Relaxed structures: R-3m KHoS2(10-14) on F-43m ZnSe(110)

2 cells of KHoS2(10-14) on 3 of ZnSe(110), with [1-210] along [1-10]; the film is strained by −0.2% and −1.7% in the plane and +0.7% along its normal. The learned potential PET-MAD placed the film on the substrate, for up to three pairs of terminations. DFT then relaxed up to 6 Å on each side of the interface, with the rest of the substrate held and the rest of the film rigid, and the same atoms of each slab alone.

The interface (14 Ho, 14 K, 28 S, 30 Se and 30 Zn atoms), relaxed in r2SCAN+rVV10:
116
Lattice="3.9914 0 0 0 16.9341 0 0 0 51.84" pbc="T T F"
Se 3.988 4.356 6.507
Se 3.988 10.001 6.507
Se 3.988 15.646 6.507
Zn 1.991 3.236 7.139
Zn 1.991 8.88 7.139
Zn 1.991 14.525 7.139
Zn 0.001 5.633 8.576
Zn 0.001 11.277 8.576
Zn 0.001 16.922 8.576
Se 1.995 1.408 8.677
Se 1.995 7.052 8.677
Se 1.995 12.697 8.677
Se 0.001 4.252 10.632
Se 0.001 9.897 10.632
Se 0.001 15.541 10.632
Zn 1.997 2.833 10.675
Zn 1.997 8.478 10.675
Zn 1.997 14.122 10.675
Zn 0 0 12.645
Se 1.996 1.411 12.645
Zn 0 5.645 12.645
Se 1.996 7.056 12.645
Zn 0 11.289 12.645
Se 1.996 12.701 12.645
Zn 1.996 2.822 14.641
Se 0 4.234 14.641
Zn 1.996 8.467 14.641
Se 0 9.878 14.641
Zn 1.996 14.112 14.641
Se 0 15.523 14.641
Zn 0 0 16.636
Se 1.996 1.411 16.636
Zn 0 5.645 16.636
Se 1.996 7.056 16.636
Zn 0 11.289 16.636
Se 1.996 12.701 16.636
Zn 1.996 2.822 18.632
Se 0 4.234 18.632
Zn 1.996 8.467 18.632
Se 0 9.878 18.632
Zn 1.996 14.112 18.632
Se 0 15.523 18.632
Zn 0.001 11.376 20.505
Zn 0 0.057 20.643
Se 1.997 6.925 20.567
Se 1.997 12.719 20.571
Se 1.996 1.506 20.722
Zn 0.001 5.505 20.779
Zn 1.998 8.504 22.361
Se 0.002 9.854 22.368
Zn 1.997 14.12 22.563
Se 0.002 15.477 22.572
Zn 1.997 2.817 22.853
Se 0.001 4.324 23.014
Zn 0.002 11.509 24.038
Se 2 7.558 24.542
Se 1.997 12.671 24.51
Se 1.999 1.162 24.698
Zn 0.004 16.636 24.719
Zn 0.004 6.25 24.825
K 2.001 3.946 26.741
S 0.005 15.341 26.726
S 0.005 6.302 27.224
Ho 2.001 0.137 27.436
Ho 2.001 8.229 27.412
S 0.006 10.085 27.534
K 2.004 12.7 27.501
S 0.005 1.904 27.771
S 2.002 8.251 30.116
S 2.002 16.732 30.115
K 0.006 5.808 30.295
Ho 0.006 10.101 30.312
Ho 0.006 1.706 30.393
K 0.006 14.403 30.354
S 2.002 11.975 30.534
S 2.002 3.514 30.606
S 0.007 1.583 33.087
S 0.007 10.05 33.087
Ho 2.002 3.467 33.293
K 2.002 7.7 33.293
Ho 2.002 11.934 33.293
K 2.002 16.168 33.293
S 0.005 5.352 33.503
S 0.005 13.819 33.503
S 2.002 3.408 36.03
S 2.002 11.875 36.03
K 0.006 1.058 36.237
Ho 0.006 5.292 36.237
K 0.006 9.526 36.237
Ho 0.006 13.759 36.237
S 2.001 7.177 36.446
S 2.001 15.644 36.446
S 0.007 5.233 38.973
S 0.007 13.7 38.973
K 2.002 2.884 39.18
Ho 2.002 7.117 39.18
K 2.002 11.351 39.18
Ho 2.002 15.584 39.18
S 0.005 0.535 39.389
S 0.005 9.002 39.389
S 2.002 7.098 41.96
S 2.002 15.565 41.96
Ho 0.005 0.47 42.157
S 2.001 2.374 42.241
K 0.008 4.762 42.157
Ho 0.005 8.937 42.157
S 2.001 10.841 42.241
K 0.008 13.229 42.157
S 0.008 0.57 44.912
Ho 2.001 2.478 44.888
S 0.008 9.037 44.912
Ho 2.001 10.945 44.888
S 0.007 4.207 45.284
K 2.006 6.623 45.291
S 0.007 12.674 45.284
K 2.006 15.09 45.291

The strained slab of R-3m KHoS2(10-14) alone (14 Ho, 14 K and 28 S atoms), relaxed in r2SCAN+rVV10:
56
Lattice="3.9914 0 0 0 16.9341 0 0 0 32" pbc="T T F"
K 2.006 4.032 6.962
S 0.009 6.475 6.981
K 2.005 12.498 6.963
S 0.008 14.941 6.981
S 0.008 1.611 7.364
Ho 2.005 8.192 7.396
S 0.009 10.079 7.364
Ho 2.004 16.658 7.395
S 2.004 8.286 10.008
S 2.004 16.753 10.008
Ho 0.007 1.709 10.106
K 0.007 5.881 10.104
Ho 0.009 10.177 10.106
K 0.011 14.35 10.105
S 2.003 3.533 10.299
S 2.004 12 10.299
S 0.008 1.633 12.853
S 0.008 10.1 12.853
Ho 2.003 3.516 13.06
K 2.003 7.75 13.06
Ho 2.003 11.983 13.06
K 2.003 16.217 13.06
S 0.006 5.402 13.269
S 0.006 13.869 13.269
S 2.004 3.458 15.797
S 2.004 11.925 15.797
K 0.008 1.108 16.003
Ho 0.007 5.341 16.003
K 0.008 9.575 16.003
Ho 0.007 13.809 16.003
S 2.002 7.227 16.213
S 2.002 15.694 16.213
S 0.008 5.283 18.74
S 0.008 13.75 18.74
K 2.003 2.933 18.947
Ho 2.003 7.167 18.947
K 2.003 11.4 18.947
Ho 2.003 15.634 18.947
S 0.006 0.585 19.156
S 0.006 9.052 19.156
S 2.004 7.147 21.727
S 2.004 15.614 21.727
Ho 0.007 0.519 21.924
K 0.009 4.812 21.923
Ho 0.007 8.986 21.924
K 0.009 13.279 21.923
S 2.002 2.423 22.008
S 2.002 10.89 22.008
S 0.009 0.619 24.678
Ho 2.002 2.528 24.655
S 0.009 9.086 24.678
Ho 2.002 10.995 24.655
S 0.009 4.257 25.051
K 2.008 6.673 25.058
S 0.009 12.724 25.051
K 2.008 15.14 25.058
